Relaxed structures from a DFT study of O on Se's site in free-standing monolayer WSe2 (2H) under 2% biaxial tension

They can include metastable forms and reference structures, such as a clean host or a free molecule. Learned potentials proposed many of the starting structures, and made any amorphous part.

A slab (OSe71W36, charge +2), relaxed in r2SCAN+rVV10:
108
Lattice="20.191 0 0 -10.0955 17.4859 0 0 0 19" pbc="T T F"
Se -0.001 1.94 7.721
Se 16.844 1.954 7.943
Se -1.689 4.843 7.944
Se -8.427 16.513 7.945
Se 8.434 16.521 7.943
Se 6.73 1.942 7.985
Se 10.093 1.942 7.993
Se 13.47 1.949 7.986
Se 3.352 1.962 7.954
Se 1.694 4.834 7.954
Se 5.045 4.853 7.984
Se 8.413 4.861 7.996
Se 11.784 4.854 7.993
Se 15.139 4.856 7.98
Se -3.36 7.761 7.985
Se -0.003 7.766 7.968
Se 3.366 7.768 7.985
Se 6.735 7.768 7.996
Se 10.093 7.768 7.998
Se 13.461 7.774 7.994
Se -5.053 10.681 7.993
Se -1.683 10.687 7.987
Se 1.688 10.68 7.988
Se 5.047 10.681 7.993
Se 8.414 10.69 7.993
Se 11.782 10.683 7.994
Se -6.735 13.608 7.986
Se -3.363 13.597 7.987
Se -0.003 13.597 7.987
Se 3.368 13.603 7.986
Se 6.742 13.602 7.986
Se 10.094 13.594 7.98
Se -5.053 16.511 7.969
Se -1.684 16.52 7.988
Se 1.688 16.513 7.985
Se 5.048 16.513 7.966
W 0.01 0.125 9.519
W 1.55 2.836 9.531
W -1.568 2.858 9.519
W 3.342 0.02 9.587
W 13.474 0.01 9.62
W 16.843 0.008 9.586
W 5.038 2.906 9.617
W 8.406 2.922 9.634
W 11.778 2.908 9.632
W 15.184 2.909 9.612
W 0.007 5.797 9.587
W 3.354 5.822 9.617
W 6.714 5.818 9.635
W 10.107 5.82 9.638
W 13.467 5.833 9.632
W 16.83 5.799 9.613
W -5.033 8.73 9.633
W -1.678 8.741 9.623
W 1.669 8.723 9.623
W 5.052 8.73 9.634
W 11.772 8.738 9.638
W 8.413 8.755 9.639
W 0.008 11.648 9.628
W -6.732 11.674 9.633
W -3.374 11.651 9.631
W 3.367 11.667 9.631
W 6.726 11.658 9.633
W 10.104 11.658 9.633
W -5.046 14.575 9.623
W -1.685 14.581 9.629
W 1.678 14.567 9.628
W 5.064 14.576 9.62
W 8.43 14.606 9.613
W 11.756 14.587 9.614
W -3.388 17.482 9.623
W 0.011 17.48 9.63
O -0.004 1.939 10.53
Se 16.931 1.946 11.216
Se 3.269 1.952 11.216
Se -1.641 4.768 11.217
Se 1.643 4.767 11.216
Se -8.468 16.593 11.217
Se 8.47 16.601 11.215
Se 6.71 1.938 11.267
Se 10.094 1.938 11.273
Se 13.492 1.945 11.261
Se 5.024 4.841 11.266
Se 11.79 4.849 11.278
Se 15.161 4.842 11.263
Se 8.409 4.857 11.277
Se -3.346 7.743 11.264
Se -0.005 7.733 11.253
Se 3.352 7.754 11.267
Se 6.73 7.766 11.277
Se 10.093 7.768 11.279
Se 13.468 7.771 11.277
Se -5.05 10.683 11.273
Se -1.681 10.68 11.269
Se 1.685 10.673 11.267
Se 5.045 10.684 11.273
Se 8.413 10.697 11.278
Se 11.783 10.69 11.277
Se -6.744 13.628 11.264
Se -3.368 13.602 11.269
Se -0.003 13.597 11.27
Se 3.373 13.611 11.268
Se 6.749 13.623 11.262
Se 10.093 13.621 11.264
Se -5.082 16.527 11.254
Se -1.69 16.521 11.268
Se 1.697 16.514 11.268
Se 5.077 16.53 11.25

A slab (OSe71W36, charge +1, net moment 1 μB), relaxed in r2SCAN+rVV10:
108
Lattice="20.191 0 0 -10.0955 17.4859 0 0 0 19" pbc="T T F"
Se -0.002 1.941 7.715
Se 3.353 1.96 7.943
Se 16.839 1.957 7.937
Se -1.691 4.842 7.937
Se 1.693 4.836 7.943
Se -8.429 16.513 7.938
Se 8.432 16.517 7.937
Se 6.729 1.944 7.983
Se 10.095 1.944 7.995
Se 13.468 1.949 7.984
Se 5.05 4.857 7.979
Se 8.415 4.86 7.998
Se 11.78 4.856 7.997
Se 15.137 4.858 7.977
Se -3.364 7.763 7.984
Se -0.002 7.769 7.964
Se 3.367 7.767 7.983
Se 6.735 7.77 7.998
Se 10.095 7.769 8.003
Se 13.46 7.773 7.997
Se -5.052 10.682 7.995
Se -1.684 10.686 7.987
Se 1.687 10.682 7.988
Se 5.05 10.682 7.994
Se 8.414 10.686 7.997
Se 11.78 10.682 7.997
Se -6.736 13.604 7.984
Se -3.365 13.597 7.987
Se -0.001 13.598 7.988
Se 3.368 13.601 7.986
Se 6.74 13.601 7.984
Se 10.095 13.593 7.977
Se -5.05 16.512 7.964
Se -1.683 16.518 7.988
Se 1.686 16.514 7.986
Se 5.048 16.513 7.963
W 0.005 0.128 9.512
W 1.556 2.84 9.519
W -1.568 2.853 9.512
W 3.341 0.016 9.58
W 6.712 -0.001 9.62
W 13.475 0.006 9.619
W 16.847 0.011 9.579
W 5.031 2.91 9.612
W 8.405 2.917 9.635
W 11.783 2.91 9.634
W 15.177 2.913 9.61
W 0.004 5.798 9.579
W 3.355 5.814 9.612
W 6.719 5.821 9.636
W 10.102 5.823 9.643
W 13.467 5.829 9.635
W 16.833 5.8 9.61
W -5.037 8.733 9.635
W -1.678 8.734 9.62
W 1.674 8.725 9.62
W 5.048 8.733 9.635
W 8.413 8.749 9.643
W 11.776 8.74 9.643
W -6.733 11.669 9.635
W -3.37 11.653 9.631
W 0.004 11.651 9.629
W 3.368 11.661 9.631
W 6.73 11.661 9.634
W 10.1 11.661 9.635
W -5.052 14.578 9.621
W -1.685 14.576 9.629
W 1.682 14.57 9.628
W 5.062 14.579 9.619
W 8.43 14.6 9.61
W 11.758 14.59 9.61
W 0.006 17.484 9.631
O -0.003 1.94 10.529
Se 16.932 1.948 11.21
Se 3.265 1.951 11.209
Se -1.639 4.765 11.21
Se 1.64 4.764 11.21
Se -0.003 7.73 11.249
Se -5.084 16.531 11.249
Se 5.082 16.533 11.248
Se -8.47 16.596 11.21
Se 8.471 16.601 11.21
Se 6.704 1.939 11.265
Se 10.095 1.94 11.275
Se 13.494 1.944 11.261
Se 5.023 4.842 11.263
Se 15.165 4.842 11.263
Se 8.407 4.854 11.28
Se 11.789 4.85 11.281
Se -3.347 7.742 11.263
Se 3.35 7.748 11.265
Se 6.726 7.766 11.28
Se 10.095 7.77 11.285
Se 13.469 7.768 11.28
Se -5.048 10.684 11.275
Se -1.681 10.676 11.268
Se 1.684 10.672 11.267
Se 5.046 10.685 11.274
Se 8.413 10.697 11.281
Se 11.781 10.693 11.28
Se -6.746 13.629 11.263
Se -3.372 13.604 11.268
Se -0.001 13.598 11.27
Se 3.375 13.609 11.267
Se 6.749 13.626 11.261
Se 10.094 13.624 11.263
Se -1.692 16.52 11.267
Se 1.697 16.516 11.267

A slab (OSe71W36), relaxed in r2SCAN+rVV10:
108
Lattice="20.191 0 0 -10.0955 17.4859 0 0 0 19" pbc="T T F"
Se 0.001 1.942 7.722
Se 3.352 1.959 7.94
Se 16.84 1.959 7.939
Se -1.689 4.836 7.939
Se 1.691 4.836 7.939
Se -8.433 16.517 7.94
Se 8.434 16.517 7.939
Se 6.722 1.947 7.981
Se 10.096 1.946 7.989
Se 13.47 1.947 7.98
Se 5.051 4.858 7.974
Se 8.413 4.857 7.992
Se 11.779 4.857 7.992
Se 15.141 4.858 7.974
Se -3.365 7.761 7.98
Se 0 7.767 7.962
Se 3.366 7.761 7.98
Se 6.731 7.77 7.992
Se 10.096 7.771 7.995
Se 13.461 7.77 7.992
Se -5.051 10.683 7.99
Se -1.684 10.682 7.983
Se 1.685 10.682 7.983
Se 5.051 10.683 7.989
Se 8.414 10.685 7.992
Se 11.778 10.685 7.992
Se -6.739 13.604 7.981
Se -3.369 13.6 7.984
Se 0 13.6 7.984
Se 3.369 13.6 7.983
Se 6.74 13.604 7.98
Se 10.096 13.597 7.974
Se -5.051 16.516 7.962
Se -1.684 16.517 7.984
Se 1.685 16.517 7.983
Se 5.052 16.516 7.962
W 0.001 0.134 9.517
W -1.565 2.846 9.517
W 1.567 2.847 9.517
W 3.341 0.014 9.58
W 6.716 0.003 9.617
W 10.096 0.002 9.626
W 13.476 0.003 9.617
W 16.851 0.014 9.579
W 5.021 2.917 9.609
W 8.405 2.912 9.63
W 11.787 2.912 9.63
W 15.172 2.917 9.609
W 0.001 5.799 9.579
W 3.355 5.802 9.609
W 6.724 5.824 9.63
W 10.096 5.827 9.636
W 13.468 5.824 9.63
W 16.837 5.802 9.609
W -5.042 8.736 9.63
W -1.678 8.727 9.617
W 1.679 8.727 9.617
W 5.043 8.736 9.63
W 8.412 8.743 9.636
W 11.78 8.743 9.636
W -6.733 11.665 9.63
W -3.367 11.655 9.627
W 0 11.653 9.624
W 3.368 11.656 9.626
W 6.734 11.665 9.63
W 10.096 11.665 9.63
W -5.058 14.582 9.617
W -1.685 14.573 9.624
W 1.686 14.573 9.624
W 5.059 14.582 9.617
W 8.43 14.593 9.609
W 11.762 14.593 9.609
O 0.001 1.942 10.54
Se 3.264 1.95 11.212
Se 16.928 1.95 11.213
Se -1.638 4.764 11.212
Se 1.639 4.764 11.212
Se 0 7.731 11.246
Se -5.082 16.534 11.247
Se 5.083 16.534 11.246
Se -8.47 16.598 11.213
Se 8.471 16.598 11.212
Se 6.7 1.943 11.26
Se 10.096 1.942 11.27
Se 13.493 1.943 11.26
Se 5.027 4.844 11.262
Se 15.165 4.844 11.261
Se 8.407 4.852 11.274
Se 11.785 4.852 11.274
Se -3.35 7.743 11.26
Se 3.351 7.743 11.26
Se 6.724 7.767 11.274
Se 10.096 7.771 11.278
Se 13.468 7.767 11.274
Se -5.047 10.685 11.27
Se -1.681 10.673 11.262
Se 1.682 10.674 11.262
Se 5.048 10.685 11.269
Se 8.413 10.693 11.274
Se 11.779 10.693 11.274
Se -6.746 13.626 11.26
Se -3.374 13.606 11.263
Se 0.001 13.599 11.265
Se 3.375 13.606 11.262
Se 6.747 13.626 11.26
Se 10.096 13.624 11.262
Se -1.693 16.519 11.262
Se 1.694 16.519 11.262

A slab (OSe71W36), relaxed in HSE06:
108
Lattice="20.1177 0 0 -10.0589 17.4225 0 0 0 19" pbc="T T F"
Se 0 1.935 7.724
Se 3.34 1.952 7.937
Se 16.777 1.952 7.937
Se -1.685 4.82 7.937
Se 1.684 4.82 7.937
Se -8.404 16.457 7.937
Se 8.403 16.457 7.937
Se 6.699 1.941 7.98
Se 10.059 1.94 7.992
Se 13.419 1.941 7.981
Se 5.034 4.842 7.973
Se 8.383 4.84 7.995
Se 11.734 4.84 7.995
Se 15.084 4.842 7.974
Se -3.354 7.734 7.981
Se 0 7.741 7.961
Se 3.354 7.734 7.981
Se 6.707 7.743 7.995
Se 10.059 7.743 8
Se 13.41 7.743 7.995
Se -5.033 10.645 7.991
Se -1.678 10.644 7.985
Se 1.679 10.644 7.986
Se 5.033 10.645 7.992
Se 8.383 10.646 7.995
Se 11.735 10.646 7.995
Se -3.356 13.55 7.985
Se 3.356 13.55 7.986
Se 10.059 13.545 7.973
Se -6.714 13.554 7.98
Se 0 13.55 7.986
Se 6.714 13.554 7.981
Se -5.031 16.455 7.96
Se -1.677 16.457 7.985
Se 1.678 16.457 7.986
Se 5.031 16.455 7.962
W 0 0.131 9.512
W -1.563 2.838 9.512
W 1.562 2.837 9.512
W 3.329 0.013 9.573
W 6.691 0.003 9.613
W 10.059 0.002 9.625
W 13.426 0.003 9.615
W 16.788 0.014 9.575
W 5.002 2.908 9.603
W 8.374 2.902 9.628
W 11.743 2.902 9.629
W 15.116 2.908 9.605
W -0.001 5.78 9.574
W 3.343 5.781 9.604
W 6.699 5.803 9.629
W 10.059 5.806 9.637
W 13.418 5.803 9.629
W 16.774 5.782 9.604
W -5.025 8.705 9.628
W -1.673 8.696 9.614
W 1.672 8.696 9.614
W 5.024 8.704 9.629
W 8.381 8.711 9.637
W 11.736 8.711 9.636
W -6.709 11.623 9.628
W -3.355 11.613 9.625
W 0 11.611 9.623
W 3.355 11.613 9.626
W 6.709 11.622 9.629
W 10.059 11.622 9.629
W -5.04 14.529 9.613
W -1.679 14.52 9.623
W 1.679 14.52 9.623
W 5.04 14.529 9.615
W 8.4 14.54 9.604
W 11.718 14.54 9.604
O 0.001 1.935 10.528
Se 3.253 1.943 11.202
Se 16.864 1.943 11.204
Se -1.634 4.75 11.203
Se 1.633 4.748 11.203
Se 0 7.702 11.239
Se -8.439 16.537 11.203
Se -5.065 16.475 11.238
Se 5.065 16.474 11.24
Se 8.44 16.537 11.203
Se 6.673 1.936 11.253
Se 10.059 1.935 11.265
Se 13.444 1.937 11.254
Se 5.008 4.826 11.255
Se 8.375 4.834 11.27
Se 11.742 4.835 11.27
Se 15.11 4.827 11.255
Se -3.338 7.715 11.253
Se 3.338 7.714 11.253
Se 6.698 7.739 11.27
Se 10.059 7.743 11.276
Se 13.419 7.739 11.27
Se -5.029 10.647 11.265
Se -1.676 10.635 11.257
Se 1.675 10.634 11.257
Se 5.029 10.647 11.265
Se 8.382 10.655 11.27
Se 11.736 10.656 11.27
Se -6.723 13.578 11.253
Se -3.363 13.558 11.257
Se 0 13.551 11.26
Se 3.363 13.558 11.258
Se 6.723 13.578 11.253
Se 10.059 13.576 11.255
Se -1.688 16.46 11.257
Se 1.687 16.459 11.257

A slab (OSe71W36, charge -1, net moment 1 μB), relaxed in r2SCAN+rVV10:
108
Lattice="20.191 0 0 -10.0955 17.4859 0 0 0 19" pbc="T T F"
Se 0.001 1.941 7.723
Se 3.355 1.959 7.945
Se 16.839 1.959 7.944
Se -1.689 4.836 7.945
Se 1.691 4.837 7.945
Se -8.433 16.518 7.944
Se 8.435 16.517 7.944
Se 6.723 1.947 7.985
Se 10.096 1.945 7.995
Se 13.469 1.947 7.985
Se 5.051 4.858 7.98
Se 8.413 4.857 7.997
Se 11.779 4.857 7.997
Se 15.141 4.857 7.98
Se -3.365 7.761 7.986
Se 0 7.766 7.968
Se 3.366 7.761 7.985
Se 6.73 7.771 7.997
Se 10.096 7.771 8
Se 13.462 7.771 7.997
Se -5.05 10.683 7.995
Se -1.684 10.681 7.989
Se 1.684 10.682 7.989
Se 5.051 10.683 7.994
Se 8.414 10.686 7.997
Se 11.778 10.686 7.997
Se -6.738 13.605 7.986
Se -3.369 13.6 7.989
Se 0 13.598 7.989
Se 3.369 13.599 7.988
Se 6.739 13.605 7.985
Se 10.096 13.598 7.982
Se -5.05 16.515 7.968
Se -1.684 16.516 7.989
Se 1.684 16.516 7.988
Se 5.051 16.515 7.967
W 0.001 0.134 9.518
W -1.564 2.845 9.517
W 1.565 2.845 9.518
W 3.34 0.013 9.582
W 6.717 0.003 9.62
W 10.096 0 9.629
W 13.475 0.003 9.619
W 16.851 0.013 9.581
W 5.024 2.917 9.612
W 8.404 2.912 9.632
W 11.788 2.912 9.632
W 15.17 2.916 9.611
W 0 5.797 9.582
W 3.356 5.803 9.612
W 6.724 5.824 9.632
W 10.096 5.827 9.638
W 13.468 5.824 9.632
W 16.837 5.803 9.612
W -5.041 8.736 9.632
W -1.679 8.727 9.62
W 1.679 8.727 9.62
W 5.042 8.736 9.632
W 8.413 8.743 9.638
W 11.779 8.743 9.638
W -6.732 11.665 9.632
W -3.366 11.655 9.629
W 0 11.653 9.627
W 3.367 11.655 9.629
W 6.733 11.665 9.632
W 10.096 11.664 9.632
W -8.427 14.595 9.613
W -5.058 14.582 9.62
W -1.685 14.572 9.627
W 1.685 14.572 9.626
W 5.059 14.581 9.619
W 8.428 14.595 9.612
O 0.001 1.942 10.539
Se 3.265 1.951 11.21
Se 16.928 1.951 11.21
Se -1.639 4.762 11.212
Se 1.64 4.763 11.211
Se 0 7.729 11.246
Se -5.082 16.534 11.246
Se 5.082 16.533 11.245
Se -8.471 16.599 11.213
Se 8.472 16.598 11.212
Se 6.701 1.943 11.261
Se 10.096 1.941 11.268
Se 13.492 1.942 11.26
Se 5.028 4.844 11.262
Se 15.164 4.843 11.261
Se 8.408 4.853 11.273
Se 11.785 4.853 11.273
Se -3.35 7.744 11.26
Se 3.351 7.744 11.26
Se 6.724 7.768 11.273
Se 10.096 7.771 11.277
Se 13.468 7.767 11.273
Se -5.047 10.685 11.269
Se -1.681 10.673 11.262
Se 1.681 10.674 11.262
Se 5.047 10.685 11.269
Se 8.413 10.693 11.273
Se 11.779 10.693 11.273
Se -6.745 13.626 11.26
Se -3.374 13.606 11.262
Se 0 13.599 11.265
Se 3.375 13.606 11.262
Se 6.746 13.626 11.26
Se 10.095 13.624 11.26
Se -1.692 16.518 11.262
Se 1.693 16.518 11.262

A slab (OSe71W36, charge -2), relaxed in r2SCAN+rVV10:
108
Lattice="20.191 0 0 -10.0955 17.4859 0 0 0 19" pbc="T T F"
Se -0.001 1.942 7.714
Se 3.355 1.959 7.943
Se 16.835 1.959 7.943
Se -1.693 4.84 7.943
Se 1.692 4.84 7.943
Se -8.433 16.514 7.943
Se 8.432 16.513 7.943
Se 6.724 1.947 7.991
Se 10.095 1.946 8.005
Se 13.466 1.947 7.991
Se 5.052 4.859 7.987
Se 8.414 4.857 8.009
Se 11.777 4.857 8.009
Se 15.138 4.859 7.987
Se -3.367 7.764 7.991
Se -0.001 7.77 7.972
Se 3.366 7.763 7.991
Se 6.731 7.771 8.009
Se 10.095 7.771 8.014
Se 13.459 7.771 8.009
Se -5.051 10.683 8.005
Se -1.685 10.683 7.997
Se 1.684 10.683 7.997
Se 5.05 10.683 8.005
Se 8.413 10.684 8.009
Se 11.777 10.684 8.009
Se -6.738 13.602 7.991
Se -3.368 13.599 7.997
Se -0.001 13.6 7.997
Se 3.367 13.599 7.997
Se 6.737 13.602 7.991
Se 10.095 13.594 7.987
Se -5.049 16.514 7.972
Se -1.684 16.516 7.997
Se 1.683 16.516 7.997
Se 5.048 16.514 7.972
W -0.001 0.137 9.509
W -1.564 2.845 9.51
W 1.563 2.845 9.51
W 3.338 0.015 9.579
W 6.716 0.004 9.623
W 10.095 0 9.635
W 13.474 0.004 9.623
W 16.852 0.015 9.579
W 5.021 2.915 9.613
W 8.403 2.911 9.64
W 11.787 2.911 9.64
W 15.169 2.914 9.613
W 0 5.798 9.579
W 3.353 5.805 9.613
W 6.723 5.824 9.64
W 10.095 5.827 9.649
W 13.467 5.824 9.64
W 16.837 5.805 9.613
W -5.041 8.735 9.639
W -1.681 8.728 9.623
W 1.679 8.728 9.623
W 5.04 8.735 9.639
W 8.412 8.743 9.649
W 11.778 8.742 9.649
W -6.733 11.666 9.64
W -3.367 11.656 9.635
W -0.001 11.654 9.632
W 3.365 11.656 9.635
W 6.732 11.666 9.639
W 10.095 11.664 9.64
W -8.427 14.593 9.613
W -5.06 14.58 9.623
W -1.685 14.572 9.632
W 1.684 14.572 9.632
W 5.059 14.58 9.623
W 8.426 14.593 9.613
O -0.001 1.942 10.528
Se 3.259 1.952 11.205
Se 16.931 1.952 11.205
Se -1.639 4.76 11.204
Se 1.638 4.76 11.204
Se -0.001 7.726 11.243
Se -5.087 16.536 11.243
Se 5.086 16.536 11.243
Se -8.475 16.601 11.204
Se 8.474 16.6 11.204
Se 6.696 1.942 11.262
Se 10.095 1.941 11.273
Se 13.494 1.942 11.262
Se 5.023 4.842 11.261
Se 15.167 4.842 11.261
Se 8.404 4.851 11.279
Se 11.786 4.851 11.279
Se -3.349 7.742 11.262
Se 3.348 7.742 11.262
Se 6.721 7.767 11.279
Se 10.095 7.771 11.286
Se 13.469 7.767 11.279
Se -5.047 10.686 11.273
Se -1.681 10.672 11.265
Se 1.68 10.672 11.265
Se 5.046 10.686 11.273
Se 8.412 10.695 11.279
Se 11.778 10.695 11.279
Se -6.747 13.628 11.262
Se -3.376 13.608 11.265
Se -0.001 13.599 11.268
Se 3.375 13.608 11.265
Se 6.746 13.628 11.262
Se 10.095 13.628 11.261
Se -1.695 16.519 11.265
Se 1.694 16.519 11.265

A slab (OSe71W36, charge -2, net moment 2 μB), relaxed in r2SCAN+rVV10:
108
Lattice="20.191 0 0 -10.0955 17.4859 0 0 0 19" pbc="T T F"
Se 0.001 1.943 7.714
Se 3.357 1.961 7.943
Se 16.836 1.96 7.943
Se -1.692 4.841 7.943
Se 1.693 4.841 7.944
Se -8.432 16.514 7.944
Se 8.432 16.514 7.943
Se 6.726 1.948 7.991
Se 10.096 1.947 8.005
Se 13.467 1.948 7.991
Se 5.054 4.861 7.987
Se 8.415 4.859 8.01
Se 11.777 4.859 8.009
Se 15.139 4.86 7.988
Se -3.366 7.765 7.991
Se 0 7.771 7.972
Se 3.367 7.765 7.991
Se 6.732 7.772 8.01
Se 10.096 7.772 8.014
Se 13.46 7.772 8.009
Se -5.05 10.684 8.005
Se -1.684 10.685 7.996
Se 1.685 10.684 7.997
Se 5.051 10.684 8.005
Se 8.413 10.685 8.009
Se 11.778 10.685 8.01
Se -6.737 13.603 7.991
Se -3.367 13.6 7.996
Se 0 13.601 7.997
Se 3.368 13.6 7.997
Se 6.738 13.603 7.991
Se 10.096 13.594 7.987
Se -5.048 16.516 7.971
Se -1.683 16.517 7.997
Se 1.684 16.517 7.997
Se 5.049 16.515 7.972
W 0 0.138 9.51
W -1.563 2.846 9.508
W 1.564 2.846 9.51
W 3.339 0.016 9.578
W 6.717 0.005 9.623
W 10.096 0.001 9.635
W 13.474 0.005 9.623
W 16.852 0.015 9.579
W 5.024 2.916 9.613
W 8.404 2.912 9.64
W 11.788 2.912 9.64
W 15.169 2.915 9.613
W -3.352 5.807 9.613
W 0 5.799 9.578
W 3.354 5.806 9.613
W 6.724 5.825 9.64
W 10.096 5.829 9.649
W 13.468 5.825 9.64
W -5.04 8.737 9.639
W -1.68 8.729 9.623
W 1.681 8.729 9.623
W 5.041 8.736 9.64
W 8.413 8.744 9.649
W 11.779 8.744 9.649
W -6.732 11.667 9.64
W -3.365 11.657 9.635
W 0 11.655 9.632
W 3.366 11.657 9.635
W 6.733 11.667 9.64
W 10.096 11.665 9.64
W -8.426 14.593 9.613
W -5.058 14.582 9.622
W -1.684 14.573 9.632
W 1.685 14.573 9.632
W 5.059 14.581 9.623
W 8.427 14.593 9.613
O -0.001 1.944 10.528
Se 3.26 1.953 11.204
Se 16.932 1.953 11.204
Se -1.638 4.762 11.204
Se 1.639 4.761 11.204
Se 0 7.728 11.243
Se -5.086 16.537 11.243
Se 5.086 16.537 11.243
Se -8.474 16.601 11.203
Se 8.475 16.6 11.204
Se 6.698 1.943 11.262
Se 10.096 1.942 11.274
Se 13.494 1.943 11.262
Se 5.024 4.844 11.261
Se 15.168 4.844 11.26
Se 8.406 4.852 11.279
Se 11.786 4.852 11.279
Se -3.348 7.744 11.262
Se 3.349 7.743 11.262
Se 6.722 7.768 11.279
Se 10.096 7.772 11.286
Se 13.47 7.768 11.279
Se -5.046 10.687 11.273
Se -1.68 10.674 11.265
Se 1.681 10.673 11.265
Se 5.047 10.687 11.274
Se 8.412 10.696 11.28
Se 11.779 10.696 11.279
Se -6.746 13.63 11.262
Se -3.375 13.609 11.265
Se 0 13.601 11.268
Se 3.376 13.609 11.265
Se 6.747 13.629 11.262
Se 10.096 13.628 11.26
Se -1.694 16.52 11.265
Se 1.695 16.519 11.265

A slab (OSe71W36), relaxed in rev-vdW-DF2:
108
Lattice="20.2228 0 0 -10.1114 17.5135 0 0 0 19" pbc="T T F"
Se 0 1.946 7.703
Se 3.359 1.962 7.921
Se 16.863 1.962 7.921
Se -1.694 4.847 7.921
Se 1.694 4.847 7.921
Se 0 7.782 7.945
Se -8.446 16.542 7.922
Se -5.057 16.541 7.945
Se 5.057 16.541 7.945
Se 8.446 16.542 7.921
Se 10.111 1.95 7.976
Se 6.734 1.951 7.965
Se 13.488 1.951 7.965
Se 5.059 4.867 7.958
Se 8.426 4.866 7.979
Se 11.796 4.866 7.979
Se 15.163 4.867 7.958
Se -3.372 7.775 7.965
Se 3.371 7.775 7.965
Se 6.742 7.784 7.979
Se 10.111 7.784 7.983
Se 13.48 7.784 7.979
Se -5.06 10.7 7.976
Se -1.688 10.7 7.969
Se 1.687 10.7 7.969
Se 5.059 10.7 7.976
Se 8.426 10.701 7.979
Se 11.796 10.702 7.979
Se -6.749 13.624 7.965
Se -3.374 13.621 7.969
Se 0 13.621 7.97
Se 3.373 13.621 7.969
Se 6.748 13.624 7.965
Se 10.111 13.617 7.958
Se -1.687 16.543 7.969
Se 1.686 16.543 7.969
W 0 0.132 9.514
W -1.57 2.852 9.514
W 1.57 2.853 9.514
W 3.347 0.013 9.576
W 6.726 0.003 9.617
W 10.111 0.002 9.628
W 13.496 0.003 9.617
W 16.875 0.013 9.576
W 5.029 2.922 9.608
W 8.418 2.917 9.631
W 11.805 2.917 9.631
W 15.194 2.921 9.608
W 0 5.811 9.576
W 3.36 5.813 9.608
W 6.734 5.834 9.632
W 10.111 5.836 9.639
W 13.488 5.834 9.631
W 16.863 5.813 9.608
W -5.051 8.75 9.631
W -1.681 8.742 9.617
W 1.681 8.742 9.617
W 5.05 8.75 9.631
W 8.425 8.757 9.639
W 11.797 8.757 9.639
W -6.744 11.683 9.632
W -3.373 11.674 9.628
W 0 11.672 9.625
W 3.372 11.674 9.628
W 6.744 11.683 9.631
W 10.111 11.683 9.632
W -5.066 14.605 9.617
W -1.688 14.596 9.625
W 1.688 14.596 9.625
W 5.066 14.605 9.617
W 8.442 14.616 9.608
W 11.78 14.616 9.608
O 0 1.946 10.543
Se 3.269 1.954 11.224
Se 16.953 1.954 11.224
Se -1.642 4.773 11.224
Se 1.642 4.773 11.224
Se -8.484 16.624 11.224
Se 8.483 16.624 11.224
Se 6.709 1.946 11.276
Se 10.111 1.945 11.287
Se 13.514 1.946 11.275
Se 5.033 4.852 11.277
Se 8.419 4.86 11.292
Se 11.804 4.86 11.291
Se 15.189 4.852 11.276
Se 0 7.742 11.26
Se -3.355 7.755 11.275
Se 3.355 7.756 11.275
Se 6.733 7.779 11.291
Se 10.111 7.784 11.297
Se 13.489 7.779 11.292
Se -5.056 10.703 11.287
Se -1.684 10.69 11.279
Se 1.684 10.69 11.278
Se 5.055 10.703 11.286
Se 8.426 10.711 11.292
Se 11.796 10.711 11.292
Se -6.758 13.649 11.276
Se -3.381 13.629 11.279
Se 0 13.621 11.281
Se 3.38 13.629 11.278
Se 6.757 13.649 11.275
Se 10.111 13.647 11.277
Se -1.697 16.545 11.279
Se 1.696 16.545 11.278
Se -5.092 16.561 11.261
Se 5.091 16.561 11.26
